Relaxed structures from a DFT study of one Kr atom in amorphous HfO2

They can include metastable forms, forms that only their symmetry keeps from distorting, and reference structures, such as a clean host or a free molecule. Many lattices were held, and may come from another functional. Learned potentials proposed many of the starting structures, and made any amorphous part.

A cell of the film (36 Hf and 72 O atoms), relaxed in r2SCAN+rVV10:
108
Lattice="10.7145 0.1973 -0.1359 0.1943 10.854 0.1814 -0.1322 0.1813 10.7208" pbc="T T T"
Hf 9.095 0.218 -0.115
Hf 9.833 4.321 0.01
Hf 9.165 7.735 0.036
O 6.618 2.004 0.074
O 10.122 2.297 0.275
O 7.951 4.424 0.321
O 2.427 8.387 0.295
O 3.811 3.847 0.396
O 5.761 5.968 0.477
Hf 6.61 9.337 0.525
O 2.953 10.828 0.925
O 8.614 9.387 1.063
O 0.254 7.603 1.173
O 0.391 10.579 1.205
Hf 4.077 7.019 1.296
O 8.573 0.949 1.662
O 1.498 2.184 1.703
Hf 2.255 4.102 1.698
O 2.27 6.166 1.701
O 8.686 6.611 1.656
O 0.065 4.652 1.885
O 6.426 7.991 1.992
O 6.277 3.837 2.128
Hf 1.671 9.148 2.068
Hf 6.928 1.915 2.31
O 6.458 10.565 2.259
Hf 6.849 5.863 2.389
O 3.701 8.677 2.431
Hf 10.329 1.73 2.47
Hf 4.332 10.711 2.531
O 4.668 1.745 2.64
Hf 10.359 6.638 2.821
O 4.728 5.958 2.859
O 8.724 2.752 3.231
O 3.008 3.933 3.548
O 2.525 10.649 3.465
O 0.705 8.153 3.599
Hf 6.933 9.112 3.764
O 8.104 5.281 3.933
O 10.767 10.966 3.949
O 6.374 7.126 4.168
O 8.94 7.78 4.172
O 0.417 2.432 4.324
O 8.411 10.377 4.339
O 6.541 1.821 4.377
O 0.168 5.109 4.369
O 5.267 10.045 4.427
Hf 4.597 2.64 4.467
Hf 9.413 3.951 4.755
Hf 4.535 6.372 4.811
Hf 10.196 9.192 4.939
Hf 1.516 0.499 4.98
O 5.099 4.428 5.117
O 2.74 2.207 5.248
Hf 1.816 4.142 5.222
O 2.592 5.969 5.444
Hf 7.719 0.778 5.632
Hf 7.716 6.728 5.675
O 3.845 8.064 5.697
O 7.014 8.851 5.938
O 8.896 2.322 6.186
O 1.186 9.491 6.243
O 3.428 10.909 6.219
O 0.159 7.182 6.324
O 8.717 5.107 6.36
O 5.965 6.196 6.476
Hf 4.859 9.554 6.503
O 5 2.328 6.552
O 0.285 3.937 6.583
O 9.339 10.215 6.769
O 0.956 1.119 6.92
Hf 2.167 7.439 6.958
O 2.983 3.819 7.1
O 6.577 0.263 7.173
Hf 5.146 4.376 7.212
Hf 3.04 1.742 7.302
O 8.582 7.414 7.479
Hf 10.324 2.63 7.606
Hf 10.119 6.001 7.588
O 3.943 5.892 7.851
Hf 7.796 9.216 8.013
O 3.437 8.694 8.11
O 5.848 8.682 8.092
Hf 0.349 9.981 8.171
O 4.128 0.364 8.298
O 1.435 5.824 8.253
O 9.724 4.144 8.715
O 1.018 8.172 8.682
O 10.007 1.09 8.916
O 6.185 5.137 8.879
O 1.794 2.538 9.008
O 4.716 3.095 8.96
Hf 5.742 1.229 9.083
Hf 5.256 6.99 9.105
Hf 2.775 4.465 9.155
O 9.562 9.455 9.364
O 1.77 10.759 9.354
O 9.994 6.461 9.698
O 7.446 10.769 9.708
Hf 3.485 9.851 9.84
O 7.259 8.018 9.866
O 3.333 6.423 10.068
Hf 1.317 6.886 10.305
O 1.248 4.703 10.489
Hf 1.177 1.363 10.631
O 4.82 8.456 10.553
Hf 5.817 4.135 10.689
O 5.081 10.944 10.749

A cell of the film with one added Kr (36 Hf, 1 Kr and 72 O atoms), relaxed in r2SCAN+rVV10:
109
Lattice="10.9357 -0.0286 -0.0295 -0.025 11.1974 -0.152 -0.031 -0.1551 10.9693" pbc="T T T"
Hf 2.196 5.974 0.003
O 3.521 9.115 0.04
Hf 10.389 8.07 0.111
O 4.344 6.285 0.155
O 10.326 0.862 0.297
O 7.792 0.739 0.461
Hf 8.13 5.582 0.514
O 2.208 0.155 1.126
O 9.255 4.008 1.092
O 1.268 7.332 1.14
Hf 5.128 8.154 1.057
O 2.835 4.455 1.217
O 4.274 2.412 1.259
Hf 4.873 4.412 1.319
O 5.651 10.292 1.334
Hf 6.013 1.181 1.39
O 6.661 6.778 1.404
Hf 2.019 9.245 1.475
Hf 2.284 2.233 1.562
O 9.546 6.838 1.564
Hf 9.151 10.884 1.592
O 0.542 3.375 1.784
O 10.714 9.287 1.923
O 6.479 3.111 1.996
O 3.471 7.954 2.264
O 8.209 9.342 2.621
O 7.722 0.692 2.889
O 8.108 5.237 2.892
Hf 10.211 4.425 2.954
O 5.673 8.412 3.096
O 5.107 5.176 3.151
O 5.224 0.73 3.292
Hf 6.469 10.241 3.336
O 10.162 0.274 3.446
Hf 9.713 8.002 3.357
O 2.342 9.868 3.405
O 1.957 1.613 3.46
Hf 6.683 6.656 3.526
Hf 7.176 3.623 3.759
O 9.1 3.022 3.874
O 10.685 6.242 3.923
Hf 3.754 8.364 4.274
Hf 0.935 10.988 4.282
O 0.746 4.068 4.47
O 8.145 7.478 4.559
O 2.774 6.488 4.68
O 10.745 9.172 4.682
O 4.123 3.114 4.817
Hf 8.839 1.142 4.854
Hf 5.007 1.34 5.116
O 6.877 2.195 5.118
O 6.593 5.034 5.11
O 5.295 7.109 5.116
O 4.957 10.086 5.139
O 7.299 10.903 5.087
Hf 4.288 5.191 5.221
O 0.229 1.536 5.341
Hf 1.981 2.65 5.259
Hf 1.017 5.823 5.529
O 3.044 0.799 5.626
O 2.716 8.901 5.841
O 9.466 10.944 6.228
O 2.59 4.475 6.284
O 1.092 10.702 6.509
O 9.149 2.326 6.61
O 0.053 7.264 6.595
Hf 6.76 6.367 6.714
Hf 10.534 9.272 6.746
Hf 6.463 10.142 6.759
Hf 3.183 10.497 6.822
O 7.147 8.323 7.028
O 4.887 5.584 7.093
O 5.33 0.877 7.168
O 8.499 5.408 7.223
Hf 10.775 1.188 7.302
O 1.594 2.265 7.381
O 0.408 4.915 7.425
O 4.802 9.66 7.875
Hf 8.422 3.456 8.114
O 6.422 3.819 8.107
O 9.508 8.286 8.225
Hf 2.067 4.001 8.338
Hf 10.094 6.258 8.283
Kr 2.267 8.12 8.385
O 7.46 10.387 8.515
O 10.617 10.828 8.578
Hf 5.564 2.07 8.75
O 6.515 6.593 8.762
O 2.815 10.979 8.881
O 9.999 2.083 9.024
O 4.007 3.323 8.964
O 7.542 1.825 9.063
O 3.021 5.643 9.066
Hf 5.06 5.247 9.158
Hf 7.631 8.365 9.193
O 9.28 4.48 9.636
Hf 8.794 0.327 9.756
O 0.381 6.681 9.838
Hf 4.54 10.143 9.826
O 1.054 4.311 10.079
O 8.696 6.885 10.14
O 5.933 8.69 10.225
Hf 1.185 0.012 10.275
O 5.282 0.791 10.324
O 1.517 1.988 10.606
O 0.847 9.336 10.651
O 8.905 9.505 10.675
Hf 10.599 3.03 10.796
O 6.258 4.449 10.75

A cell of the film with one added Kr (36 Hf, 1 Kr and 72 O atoms), relaxed in r2SCAN+rVV10:
109
Lattice="10.9357 -0.0286 -0.0295 -0.025 11.1974 -0.152 -0.031 -0.1551 10.9693" pbc="T T T"
Hf 2.167 6.047 -0.047
O 3.473 8.918 -0.004
Hf 10.48 8.162 0.072
O 4.318 6.194 0.203
O 10.274 0.719 0.286
O 7.621 0.462 0.425
Hf 8.469 5.807 0.595
Kr 8.256 3.003 0.707
O 10.299 4.994 1.026
Hf 5.105 8.057 1.047
O 2.215 0.097 1.116
O 2.638 4.425 1.237
O 1.24 7.356 1.163
O 4.114 2.297 1.338
Hf 4.664 4.302 1.339
O 6.681 6.649 1.285
Hf 5.84 1.074 1.445
O 5.425 10.261 1.381
Hf 2.044 9.233 1.533
Hf 2.17 2.087 1.627
O 9.357 7.274 1.569
Hf 9.092 10.846 1.591
O 0.282 2.929 1.834
O 10.782 9.394 1.944
O 6.183 3.043 2.205
O 3.483 7.974 2.319
O 8.212 5.154 2.744
O 8.19 9.387 2.721
O 7.621 0.693 2.852
Hf 10.355 4.36 2.99
O 5.08 5.26 3.114
O 5.729 8.362 3.053
O 5.162 0.677 3.409
Hf 9.695 8.062 3.421
Hf 6.417 10.229 3.394
O 10.071 0.308 3.454
O 1.982 1.493 3.535
Hf 6.707 6.62 3.463
O 2.315 9.822 3.526
O 9.105 2.996 3.841
Hf 7.193 3.625 3.773
O 10.685 6.264 3.894
Hf 0.852 11.02 4.248
O 0.909 4.096 4.364
Hf 3.748 8.372 4.358
O 2.796 6.516 4.621
O 8.158 7.409 4.56
O 10.724 9.204 4.716
O 4.173 3.131 4.821
Hf 8.806 1.16 4.884
O 6.656 5.057 5.061
O 5.338 7.103 5.086
O 7.243 10.926 5.125
Hf 5.06 1.375 5.229
O 6.928 2.234 5.153
Hf 4.317 5.22 5.16
O 4.928 10.025 5.201
O 0.244 1.579 5.332
Hf 2.042 2.632 5.287
Hf 1.052 5.9 5.476
O 3.137 0.871 5.771
O 2.771 8.739 6.071
O 2.599 4.544 6.186
O 9.482 10.993 6.201
O 1.123 10.737 6.465
O 9.177 2.365 6.617
O 0.229 7.366 6.642
Hf 6.781 6.342 6.729
Hf 10.562 9.324 6.762
Hf 6.427 10.16 6.823
Hf 3.183 10.448 6.856
O 4.912 5.586 7.05
O 7.053 8.294 7.074
O 8.556 5.449 7.23
O 5.427 0.886 7.27
Hf 10.781 1.236 7.301
O 0.383 4.961 7.291
O 1.552 2.357 7.363
O 4.786 9.636 7.948
Hf 8.449 3.491 8.12
O 6.483 3.86 8.072
O 9.453 8.302 8.113
Hf 2.113 4.144 8.177
Hf 10.173 6.338 8.231
O 3.947 3.351 8.54
O 7.511 10.342 8.509
O 10.604 10.819 8.537
O 6.545 6.516 8.847
Hf 5.556 2.178 8.901
O 2.719 10.808 8.87
O 3.036 5.801 9.005
O 7.558 1.823 9.065
O 10.044 2.107 9.067
Hf 5.008 5.225 9.12
Hf 7.625 8.343 9.203
O 9.276 4.501 9.676
O 0.513 6.804 9.742
Hf 8.772 0.304 9.765
O 1.149 4.361 9.939
Hf 4.463 10.077 9.877
O 8.854 6.927 10.058
Hf 1.12 0 10.25
O 5.953 8.698 10.28
O 5.154 0.762 10.352
O 5.606 3.798 10.534
O 1.508 1.968 10.614
O 0.941 9.333 10.618
O 8.941 9.457 10.647
Hf 10.772 3.154 10.759

A cell of the film with one added Kr (36 Hf, 1 Kr and 72 O atoms), relaxed in r2SCAN+rVV10:
109
Lattice="10.9357 -0.0286 -0.0295 -0.025 11.1974 -0.152 -0.031 -0.1551 10.9693" pbc="T T T"
Hf 2.252 6.071 -0.02
Hf 10.381 8.039 0.121
O 4.409 6.147 0.224
O 10.116 1.04 0.286
O 7.612 0.547 0.367
O 2.966 10.932 0.353
Hf 8.148 5.561 0.458
O 9.232 4.018 1.148
Hf 5.131 8.048 1.074
O 1.223 7.315 1.166
Hf 2.043 9.217 1.232
O 4.229 2.374 1.297
Hf 4.909 4.341 1.344
O 2.849 4.468 1.26
Hf 5.904 1.073 1.401
O 6.694 6.721 1.426
O 5.434 10.193 1.474
Hf 8.959 10.867 1.483
Hf 2.238 2.39 1.603
O 9.517 6.836 1.575
O 1.096 0.27 1.781
O 0.524 3.465 1.833
O 10.703 9.298 1.938
O 6.484 3.015 1.967
O 3.401 8.055 2.393
O 8.187 9.316 2.649
O 7.492 0.582 2.751
Hf 10.202 4.425 3.044
O 8.169 5.219 2.986
O 5.687 8.295 3.134
O 5.249 5.074 3.197
Hf 9.778 8.004 3.337
Kr 3.118 10.533 3.347
O 9.737 0.481 3.376
O 5.235 0.772 3.436
Hf 6.444 10.178 3.393
O 2.046 1.793 3.53
Hf 6.797 6.631 3.59
Hf 0.605 0.073 3.731
Hf 7.149 3.619 3.721
O 9.067 2.998 3.896
O 10.772 6.259 3.936
Hf 3.899 8.094 4.423
O 10.822 9.358 4.517
O 0.705 4.016 4.613
O 8.238 7.525 4.595
O 2.896 6.3 4.662
O 4.224 3.058 4.918
Hf 8.73 1.22 5.037
O 6.944 2.303 5.215
O 6.681 5.001 5.185
O 5.406 7.011 5.196
O 5.006 9.9 5.208
O 7.155 11.018 5.157
Hf 5.157 1.322 5.29
O 0.312 1.353 5.302
Hf 4.4 5.056 5.303
Hf 2.047 2.592 5.38
Hf 1.094 5.782 5.559
O 2.678 8.746 5.818
O 3.213 0.843 5.88
O 2.651 4.419 6.337
O 9.396 10.969 6.286
O 9.253 2.378 6.637
O 0.17 7.318 6.559
Hf 10.521 9.284 6.59
O 1.059 10.601 6.745
Hf 6.799 6.293 6.833
Hf 6.376 10.094 6.854
Hf 3.059 10.376 6.864
O 7.068 8.265 7.107
O 4.902 5.575 7.159
O 5.54 0.892 7.301
Hf 10.827 1.137 7.34
O 8.596 5.442 7.274
O 1.561 2.302 7.439
O 0.471 4.978 7.445
O 4.699 9.655 7.936
Hf 8.487 3.511 8.14
O 6.474 3.861 8.112
O 9.484 8.339 8.122
Hf 10.187 6.392 8.243
Hf 2.083 4.048 8.393
O 7.479 10.363 8.529
O 10.585 10.938 8.72
O 2.625 10.816 8.832
Hf 5.608 2.084 8.867
O 6.551 6.559 8.887
O 10.053 2.185 8.989
O 4.019 3.35 9.015
O 3.033 5.747 9.042
O 7.589 1.919 9.146
Hf 5.063 5.244 9.214
Hf 7.614 8.391 9.247
Hf 8.774 0.384 9.707
O 9.273 4.494 9.723
O 0.491 6.795 9.774
Hf 4.269 10.075 9.948
O 1.088 4.356 10.141
O 8.772 6.895 10.101
O 5.224 0.708 10.297
O 5.927 8.73 10.329
Hf 1.14 0.029 10.418
O 0.822 9.291 10.592
O 1.509 1.987 10.697
O 8.927 9.464 10.683
Hf 10.556 3.059 10.823
O 6.285 4.361 10.763
O 3.399 8.35 10.832

A cell of the film with one added Kr (36 Hf, 1 Kr and 72 O atoms), relaxed in r2SCAN+rVV10:
109
Lattice="10.9357 -0.0286 -0.0295 -0.025 11.1974 -0.152 -0.031 -0.1551 10.9693" pbc="T T T"
O 3.417 8.675 -0.024
O 10.151 1.285 0.063
Hf 8.067 5.501 0.202
O 4.432 6.234 0.173
Hf 10.462 8.018 0.249
O 2.986 11.169 0.461
O 7.748 0.583 0.574
O 9.14 4.049 1.035
O 4.431 2.443 1.136
O 2.911 4.466 1.103
Hf 5.113 8.068 1.06
O 1.378 7.446 1.191
Hf 2.473 2.389 1.329
Hf 4.958 4.438 1.335
O 6.69 6.554 1.4
Hf 2.067 9.448 1.358
O 5.522 10.18 1.397
Hf 5.987 1.082 1.471
O 1.022 0.759 1.63
O 9.731 6.53 1.591
Hf 8.929 10.61 1.7
O 0.498 3.401 1.76
O 10.488 9.138 2.025
O 6.509 3.066 2.139
O 3.385 8.466 2.555
O 7.999 9.142 2.705
Hf 10.24 4.755 2.807
O 7.519 0.474 2.969
O 5.636 8.185 3.102
Hf 0.247 1.848 3.219
O 4.987 5.228 3.175
O 8.282 5.241 3.199
O 9.926 0.266 3.421
O 5.084 0.647 3.378
O 2.308 2.183 3.364
Hf 6.219 10.093 3.413
Hf 9.554 7.872 3.495
O 9.356 2.863 3.596
Hf 6.651 6.49 3.558
Hf 7.446 3.496 3.775
Kr 1.707 10.385 3.884
O 10.768 6.305 4.044
O 0.737 4.011 4.452
Hf 3.816 8.124 4.535
O 2.815 6.317 4.731
O 7.985 7.311 4.803
O 10.338 8.976 4.816
Hf 8.702 0.858 4.978
O 4.338 3.045 4.995
O 7.028 2.124 5.133
O 6.597 4.869 5.1
Hf 5.162 1.265 5.248
O 0.46 1.499 5.225
O 5.343 6.979 5.194
O 4.884 9.895 5.165
O 7.119 10.775 5.175
Hf 4.37 5.063 5.315
Hf 2.233 2.591 5.403
Hf 1.074 5.684 5.635
O 3.269 0.825 5.852
O 2.732 8.671 6.083
O 9.405 10.929 6.338
O 9.237 2.273 6.436
O 2.662 4.379 6.377
Hf 6.936 6.258 6.692
O 0.297 7.239 6.747
Hf 10.524 9.192 6.72
O 1.032 10.598 6.765
Hf 6.305 10.033 6.909
Hf 3.004 10.416 6.931
O 8.713 5.382 7.116
O 5.02 5.578 7.146
Hf 10.859 1.165 7.223
O 6.894 8.187 7.211
O 5.621 0.885 7.276
O 1.721 2.175 7.401
O 0.494 4.849 7.515
Hf 8.606 3.456 7.94
O 6.587 3.768 8.024
O 4.649 9.726 8.013
O 9.378 8.21 8.096
Hf 10.256 6.306 8.327
Hf 2.015 3.811 8.568
O 7.428 10.27 8.555
O 10.399 2.521 8.709
O 10.53 11.033 8.724
Hf 5.772 2.069 8.853
O 4.116 3.261 8.948
O 6.756 6.356 8.937
O 2.604 10.837 8.921
O 3.041 5.584 9.018
O 7.815 1.851 9.096
Hf 5.078 5.164 9.117
Hf 7.592 8.274 9.252
O 9.231 4.542 9.583
Hf 8.729 0.195 9.813
O 0.595 6.975 9.763
Hf 4.269 10.17 10.014
O 0.988 4.537 10.224
O 8.871 6.937 10.194
O 5.397 0.689 10.325
O 5.893 8.641 10.304
Hf 1.065 0.187 10.412
O 1.653 2.181 10.374
Hf 10.499 3.125 10.695
O 6.257 4.232 10.685
O 8.926 9.455 10.729
O 0.744 9.488 10.781
Hf 2.246 6.016 10.875

A cell of the film (36 Hf and 72 O atoms), relaxed in r2SCAN+rVV10:
108
Lattice="10.9357 -0.0286 -0.0295 -0.025 11.1974 -0.152 -0.031 -0.1551 10.9693" pbc="T T T"
Hf 2.338 6.187 -0.051
O 4.526 6.301 0.094
Hf 10.406 8.021 0.198
O 3.521 8.719 0.15
O 10.218 0.813 0.298
O 7.679 0.577 0.44
O 2.92 11.169 0.407
Hf 8.238 5.493 0.485
Hf 5.364 8.106 0.804
O 9.37 3.925 1.125
O 2.895 4.75 1.216
O 4.169 2.399 1.331
Hf 4.842 4.362 1.262
O 6.858 6.854 1.321
O 1.476 7.465 1.273
O 5.536 10.222 1.28
Hf 5.933 1.117 1.407
Hf 2.032 9.437 1.417
O 9.731 6.646 1.559
Hf 8.971 10.728 1.585
Hf 2.264 1.834 1.686
O 6.47 3.02 1.949
O 0.672 3.194 1.868
O 10.456 9.156 1.973
O 1.131 0.063 2.072
O 7.933 9.095 2.696
O 7.5 0.487 2.836
O 8.113 5.271 2.827
O 5.176 8.261 2.896
Hf 10.32 4.313 2.984
O 5.219 5.154 3.074
O 5.057 0.623 3.309
Hf 6.213 10.113 3.33
Hf 6.643 6.703 3.443
Hf 9.645 7.838 3.395
O 9.876 0.205 3.473
O 2.377 9.472 3.472
O 2.254 1.497 3.692
Hf 7.184 3.67 3.663
O 9.095 2.98 3.836
Hf 0.809 11.022 3.912
O 10.671 6.144 4.013
O 0.82 3.992 4.535
O 2.814 6.382 4.607
Hf 3.655 8.278 4.586
O 10.664 9.098 4.602
O 8.078 7.326 4.694
O 4.224 3.112 4.833
Hf 8.688 1.104 4.881
O 6.901 2.227 5.009
O 7.07 10.916 5.047
O 6.621 5.026 5.068
O 5.343 7.111 5.069
Hf 5.076 1.317 5.157
Hf 4.388 5.139 5.223
O 4.816 9.984 5.216
O 0.307 1.43 5.269
Hf 2.079 2.591 5.391
Hf 1.074 5.767 5.574
O 3.27 0.938 6.045
O 9.376 10.923 6.174
O 2.69 4.462 6.325
O 2.786 8.554 6.286
O 1.087 10.616 6.425
O 9.152 2.296 6.611
Hf 6.917 6.394 6.63
O 0.207 7.285 6.638
Hf 10.516 9.252 6.63
Hf 6.432 10.21 6.854
Hf 3.096 10.392 6.893
O 5.022 5.615 7.05
O 7.061 8.36 7.038
O 5.709 1.034 7.166
Hf 10.773 1.145 7.234
O 8.633 5.424 7.231
O 1.519 2.323 7.442
O 0.482 4.929 7.456
O 4.776 9.926 7.998
Hf 8.532 3.498 8.133
O 6.537 3.861 8.101
O 9.482 8.26 8.11
Hf 10.219 6.314 8.315
Hf 2.161 4.065 8.377
O 7.591 10.4 8.482
O 10.594 10.813 8.53
Hf 5.675 2.123 8.794
O 6.647 6.597 8.751
O 2.577 10.708 8.825
O 10.102 2.088 9.023
O 4.085 3.378 8.978
O 3.111 5.78 8.981
Hf 5.164 5.293 9.105
O 7.63 1.962 9.234
Hf 7.702 8.377 9.168
O 9.392 4.493 9.683
Hf 8.783 0.39 9.776
O 0.547 6.826 9.836
Hf 4.286 10.219 10.01
O 1.185 4.358 10.133
O 8.81 6.872 10.134
O 5.938 8.831 10.099
Hf 1.052 -0.015 10.236
O 5.253 0.803 10.303
O 1.524 1.875 10.699
O 0.799 9.369 10.742
O 8.9 9.406 10.695
Hf 10.741 3.031 10.814
O 6.329 4.428 10.756

A cell of the film with one added Kr (36 Hf, 1 Kr and 72 O atoms), relaxed in r2SCAN+rVV10:
109
Lattice="10.7295 0.3546 -0.2047 0.3523 11.1842 -0.2628 -0.1963 -0.2633 11.0769" pbc="T T T"
O 10.368 7.824 -0.199
O 10.241 10.959 -0.151
O 1.228 2.095 0.193
O 3.973 4.393 0.427
O 5.766 9.89 0.467
Hf 0.746 5.837 0.604
Hf 1.621 10.984 0.742
O 9.109 3.542 0.842
Hf 6.532 8.07 0.91
O 7.451 5.392 1.149
O 5.087 6.576 1.053
O 3.138 0.556 1.235
Hf 5.211 0.636 1.158
Hf 8.933 1.511 1.165
Hf 2.882 2.77 1.194
Hf 9.742 9.325 1.152
O 2.535 6.864 1.304
Hf 5.677 4.532 1.67
O 1.075 9.312 1.65
O 6.987 1.513 1.831
O 1.701 4.262 1.876
O 10.305 5.865 2.037
O 8.193 8.159 1.995
O 4.733 2.611 2.159
O 0.12 0.83 2.282
O 9.112 10.927 2.261
Hf 8.8 4.526 2.7
O 5.676 8.384 2.693
Hf 4.021 7.158 2.829
O 5.617 11.266 2.889
O 10.278 8.556 3.038
O 9.148 2.568 3.115
O 3.327 9.17 3.079
O 6.86 3.782 3.26
O 4.976 5.431 3.373
Hf 1.439 8.717 3.625
Hf 1.123 4.974 3.688
Kr 2.555 1.271 3.768
Hf 9.748 0.854 3.912
Hf 6.167 1.798 3.867
O 2.189 6.677 3.92
Hf 8.502 8.139 4
O 7.871 6.114 4.107
Hf 5.011 9.734 4.213
O 10.158 4.761 4.361
O 1.007 10.524 4.364
O 2.508 3.865 4.511
O 7.835 1.041 4.859
O 4.457 7.72 4.865
O 6.928 9.189 4.876
Hf 6.227 4.937 5.039
O 5.198 3.12 5.176
O 9.884 7.304 5.262
O 9.352 9.768 5.396
O 5.479 0.355 5.609
O 10.541 1.758 5.632
O 1.574 8.341 5.665
O 3.6 10.325 5.744
O 7.987 3.823 5.756
Hf 9.075 5.612 6
Hf 7.701 10.789 5.957
Hf 3.387 3.661 6.198
Hf 3.068 7.028 6.153
Hf 1.41 0.208 6.329
O 2.889 1.749 6.436
O 4.641 5.395 6.379
O 2.025 5.293 6.624
O 7.129 6.082 6.611
Hf 10.623 8.633 6.669
Hf 9.239 2.687 6.935
O 10.318 4.385 7.128
Hf 4.31 0.386 7.341
O 0.776 10.123 7.374
O 8.408 0.863 7.593
O 9.886 6.811 7.702
O 4.083 7.781 7.682
O 6.62 10.981 7.747
O 1.52 7.474 8.008
O 5.052 2.259 8.099
Hf 5.814 6.684 8.106
O 2.398 0.26 8.188
O 7.107 8.315 8.171
O 10.621 1.885 8.347
Hf 0.929 5.297 8.323
O 9.56 9.369 8.372
O 8.027 3.329 8.538
O 2.38 3.488 8.549
Hf 2.6 9.297 8.589
O 4.473 10.088 8.615
Hf 10.181 11.243 8.877
Hf 6.883 1.624 9.026
O 4.518 5.461 9.182
Hf 8.798 7.629 9.293
Hf 1.675 1.707 9.401
O 7.496 6.074 9.506
Hf 6.196 9.636 9.487
Hf 4.351 3.522 9.604
O 1.41 10.711 9.772
O 10.147 5.031 9.991
O 5.404 7.7 10.003
O 1.856 5.642 10.051
O 8.506 1.317 10.176
Hf 8.192 4.32 10.321
O 5.995 0.428 10.427
O 3.506 1.865 10.437
O 6.232 3.27 10.41
O 2.776 8.529 10.357
Hf 3.5 6.705 10.627
O 7.876 8.834 10.703

A cell of the film with one added Kr (36 Hf, 1 Kr and 72 O atoms), relaxed in r2SCAN+rVV10:
109
Lattice="10.7295 0.3546 -0.2047 0.3523 11.1842 -0.2628 -0.1963 -0.2633 11.0769" pbc="T T T"
O 8.114 9.062 -0.307
O 10.456 8.09 -0.027
O 10.247 11.079 0.052
O 3.875 4.54 0.281
O 1.222 2.296 0.381
Kr 3.459 9.552 0.501
O 6.045 10.057 0.602
Hf 0.751 6.065 0.71
O 9.058 3.651 0.886
O 5.067 6.675 1.011
Hf 6.587 8.119 0.981
O 7.477 5.656 1.066
Hf 5.116 0.837 1.195
Hf 8.881 1.613 1.201
O 2.5 7.058 1.229
Hf 1.189 0.219 1.269
Hf 5.655 4.631 1.409
Hf 9.788 9.474 1.351
Hf 2.837 3.027 1.491
O 6.956 1.593 1.7
O 3.007 0.919 1.782
O 1.626 4.598 1.783
O 4.835 2.778 1.925
O 8.209 8.342 2.146
O 1.064 9.766 2.091
O 10.242 6.031 2.156
O 9.093 11.105 2.412
O 0.027 1.289 2.485
Hf 8.73 4.687 2.685
O 5.619 8.446 2.714
Hf 3.995 7.143 2.799
O 6.792 4.073 3.097
O 4.587 5.203 3.085
O 5.369 0.306 3.239
O 8.695 2.563 3.225
O 10.358 8.677 3.196
O 3.395 9.101 3.465
O 2.375 3.148 3.567
Hf 6.678 1.984 3.746
Hf 1.052 4.872 3.727
O 2.115 6.708 3.917
Hf 1.493 8.858 3.946
Hf 9.866 1.003 3.972
O 7.828 6.2 4.136
Hf 8.619 8.137 4.116
Hf 5.183 9.932 4.188
O 10.029 4.643 4.295
O 1.034 10.676 4.718
O 5.309 3.035 4.784
O 4.702 6.946 4.769
Hf 5.934 5.146 4.851
O 7.003 9.214 4.859
O 8.074 1.057 5.16
Hf 3.38 3.226 5.281
O 10.031 7.131 5.269
O 10.553 2.076 5.592
O 1.958 4.676 5.573
O 5.648 0.327 5.732
O 7.832 3.789 5.703
O 9.388 9.514 5.686
Hf 3.028 6.448 5.932
Hf 8.924 5.564 5.995
O 1.847 8.292 5.958
O 3.936 10.065 5.956
Hf 7.787 10.708 6.11
O 2.909 1.542 6.16
O 4.38 4.849 6.212
O 6.942 6.064 6.567
Hf 1.183 0.512 6.682
Hf 9.019 2.615 6.837
Hf 10.722 8.378 6.809
O 10.119 4.292 7.103
O 4.192 7.525 7.291
Hf 4.426 0.353 7.378
O 1.454 6.399 7.452
O 0.915 9.967 7.503
O 8.514 0.781 7.725
O 9.685 6.749 7.723
Hf 2.961 9.132 7.795
O 6.72 10.994 7.864
O 2.528 0.314 8.248
O 5.089 2.216 8.168
Hf 5.904 6.8 8.158
O 7.219 8.378 8.244
O 0.089 1.367 8.366
Hf 0.695 4.947 8.513
O 8.018 3.326 8.568
O 9.8 9.228 8.569
O 4.595 9.988 8.59
O 2.197 3.418 8.723
Hf 10.292 11.156 8.977
Hf 6.903 1.634 9.108
O 4.522 5.472 9.106
O 2.55 8.028 9.334
Hf 4.22 3.519 9.504
O 7.417 6.113 9.508
Hf 8.901 7.559 9.457
Hf 1.736 1.596 9.649
Hf 6.294 9.689 9.601
O 9.953 5.363 10.009
O 5.357 7.823 10.035
O 1.4 10.92 10.039
O 1.709 5.603 10.111
O 8.571 1.34 10.218
Hf 8.085 4.404 10.341
O 5.919 0.528 10.457
O 6.166 3.402 10.469
Hf 3.438 6.634 10.476
O 3.547 1.826 10.584
